Relaxed structures: Fm-3m SrS(100) on Cmc21 Ag2GeS3(100)

5 cells of SrS(100) on 2 of Ag2GeS3(100), with [031] along [01-1]; the film is strained by +3.8% and −4.5% in the plane and +0.3% along its normal. The learned potential PET-MAD placed the film on the substrate, for up to three pairs of terminations. DFT then relaxed up to 6 Å on each side of the interface, with the rest of the substrate held and the rest of the film rigid, and the same atoms of each slab alone.

The interface (32 Ag, 16 Ge, 78 S and 30 Sr atoms), relaxed in r2SCAN+rVV10:
156
Lattice="6.4303 6.995 0 -6.4303 6.995 0 0 0 53.76" pbc="T T F"
S -2.487 4.957 7.246
S 3.943 4.957 7.246
S 0.734 2.043 7.251
S 0.734 9.038 7.251
Ag -0.207 4.227 7.894
Ag -3.414 9.761 7.899
Ag 3.017 9.761 7.899
Ag -0.207 11.222 7.894
Ge 0.211 1.108 9.132
Ge -3.006 5.888 9.129
Ge 3.424 5.888 9.129
Ge 0.211 8.103 9.132
S -5.331 6.005 9.197
S 1.099 6.005 9.197
S -2.115 7.984 9.204
S 4.315 7.984 9.204
S 0.745 2.107 10.998
Ag 0.007 4.477 10.982
S -2.469 4.891 10.997
S 3.961 4.891 10.997
S 0.745 9.102 10.998
Ag -3.212 9.515 10.98
Ag 3.218 9.515 10.98
Ag 0.007 11.472 10.982
Ag -0.008 1.037 13.211
S 0.715 5.635 13.166
Ag -3.224 5.958 13.211
Ag 3.207 5.958 13.211
Ag -0.008 8.032 13.211
S -2.5 8.355 13.166
S 3.93 8.355 13.166
S 0.715 12.63 13.166
S 1.06 2.51 15.012
S -2.155 4.485 15.012
Ge 0.181 4.618 15.012
Ge -3.034 9.372 15.012
Ge 3.397 9.372 15.012
S 1.06 9.505 15.012
S -2.155 11.48 15.012
Ge 0.181 11.613 15.012
Ag -0.008 1.037 16.814
Ag -3.224 5.958 16.814
Ag 3.207 5.958 16.814
Ag -0.008 8.032 16.814
S 0.715 5.635 16.858
S -2.5 8.355 16.858
S 3.93 8.355 16.858
S 0.715 12.63 16.858
S 0.715 2.138 19.021
S -2.5 4.857 19.021
S 3.93 4.857 19.021
S 0.715 9.133 19.021
Ag -0.008 4.535 19.065
Ag -3.224 9.455 19.065
Ag 3.207 9.455 19.065
Ag -0.008 11.53 19.065
Ge 0.181 1.121 20.867
Ge -3.034 5.874 20.867
Ge 3.397 5.875 20.867
S -5.37 6.007 20.867
S 1.06 6.007 20.867
S -2.155 7.983 20.867
S 4.275 7.983 20.867
Ge 0.181 8.116 20.867
S 0.715 2.138 22.713
Ag -0.008 4.535 22.669
S -2.5 4.857 22.713
S 3.93 4.857 22.713
S 0.715 9.133 22.713
Ag -3.224 9.455 22.669
Ag 3.207 9.455 22.669
Ag -0.008 11.53 22.669
Ag -0.18 0.752 24.703
S 0.663 5.774 24.833
S -2.311 8.434 24.85
Ag -3.051 6.05 24.91
Ag 3.179 6.026 24.863
S 3.869 8.446 24.896
S 0.888 12.525 24.864
Ag 0.204 8.239 25.135
S 1.178 2.563 26.29
Ge 0.266 4.606 26.625
Ge -2.92 9.527 26.626
S -2.099 11.665 26.732
S -2.089 4.473 26.777
Ge 3.356 9.38 26.81
Ge 0.248 11.67 26.772
S 1.05 9.558 27.086
Ag -0.13 1.058 27.762
Ag -3.273 6.387 27.886
S 0.922 5.4 28.518
S 0.801 12.857 28.527
S 3.954 8.271 28.565
S -2.583 8.688 28.608
Ag 3.481 5.693 28.943
Ag -0.676 7.21 29.001
Sr 1.002 4.089 31.431
S 3.597 5.546 31.422
Sr 2.344 8.45 31.428
Sr 6.193 6.941 31.48
S -0.269 7.001 31.518
Sr -1.568 9.75 31.495
S -1.528 2.792 31.598
Sr -2.873 5.519 31.566
S -4.139 8.311 31.578
S 1.012 11.102 31.59
Sr -1.547 2.756 34.507
S 1.022 4.184 34.472
S -2.838 5.564 34.516
Sr 3.583 5.563 34.492
S 6.149 6.939 34.489
Sr -0.268 6.968 34.505
S 2.31 8.334 34.473
Sr -4.142 8.358 34.506
S -1.573 9.764 34.494
Sr 1.014 11.139 34.51
S -1.558 2.761 37.507
Sr 1.014 4.16 37.507
Sr -2.844 5.559 37.507
S 3.586 5.559 37.507
S -0.272 6.958 37.507
Sr 6.158 6.958 37.507
S -4.13 8.357 37.507
Sr 2.3 8.357 37.507
Sr -1.558 9.756 37.507
S 1.014 11.155 37.507
Sr -1.558 2.761 40.527
S 1.014 4.16 40.527
S -2.844 5.559 40.527
Sr 3.586 5.559 40.527
Sr -0.272 6.958 40.527
S 6.158 6.958 40.527
Sr -4.13 8.357 40.527
S 2.3 8.357 40.527
S -1.558 9.756 40.527
Sr 1.014 11.155 40.527
S -1.553 2.764 43.532
Sr 1.017 4.163 43.549
Sr -2.841 5.562 43.549
S 3.592 5.562 43.532
S -0.266 6.961 43.532
Sr 6.161 6.961 43.549
S -4.125 8.36 43.532
Sr 2.303 8.36 43.549
Sr -1.555 9.759 43.549
S 1.02 11.158 43.532
Sr -1.553 2.761 46.492
S 1.02 4.16 46.538
S -2.838 5.559 46.538
Sr 3.591 5.559 46.492
Sr -0.267 6.958 46.492
S 6.164 6.958 46.538
Sr -4.126 8.357 46.492
S 2.306 8.357 46.538
S -1.552 9.756 46.538
Sr 1.019 11.155 46.492

The strained slab of Fm-3m SrS(100) alone (30 S and 30 Sr atoms), relaxed in r2SCAN+rVV10:
60
Lattice="6.4303 6.995 0 -6.4303 6.995 0 0 0 28.8" pbc="T T F"
S -1.555 2.775 6.88
Sr 1.016 4.174 6.927
Sr -2.842 5.573 6.927
S 3.589 5.573 6.88
S -0.269 6.972 6.88
Sr 6.161 6.972 6.927
S -4.127 8.371 6.88
Sr 2.302 8.371 6.927
Sr -1.556 9.77 6.927
S 1.017 11.169 6.88
Sr -1.559 2.777 9.867
S 1.013 4.176 9.885
S -2.845 5.575 9.885
Sr 3.585 5.575 9.867
Sr -0.273 6.974 9.867
S 6.157 6.974 9.885
Sr -4.131 8.373 9.867
S 2.299 8.373 9.885
S -1.559 9.772 9.885
Sr 1.013 11.171 9.867
S -1.56 2.776 12.889
Sr 1.012 4.175 12.889
Sr -2.846 5.574 12.889
S 3.584 5.574 12.889
S -0.274 6.973 12.889
Sr 6.156 6.973 12.889
S -4.132 8.372 12.889
Sr 2.298 8.372 12.889
Sr -1.56 9.771 12.889
S 1.012 11.17 12.889
Sr -1.56 2.776 15.91
S 1.012 4.175 15.91
S -2.846 5.574 15.91
Sr 3.584 5.574 15.91
Sr -0.274 6.973 15.91
S 6.156 6.973 15.91
Sr -4.132 8.372 15.91
S 2.298 8.372 15.91
S -1.56 9.771 15.91
Sr 1.012 11.17 15.91
S -1.554 2.779 18.914
Sr 1.015 4.178 18.931
Sr -2.843 5.577 18.931
S 3.59 5.577 18.914
S -0.268 6.976 18.914
Sr 6.16 6.976 18.931
S -4.126 8.375 18.914
Sr 2.301 8.375 18.931
Sr -1.557 9.774 18.931
S 1.018 11.173 18.914
Sr -1.555 2.777 21.874
S 1.018 4.175 21.921
S -2.84 5.574 21.921
Sr 3.589 5.575 21.874
Sr -0.269 6.974 21.874
S 6.163 6.973 21.921
Sr -4.127 8.373 21.874
S 2.304 8.372 21.921
S -1.554 9.771 21.921
Sr 1.017 11.171 21.874
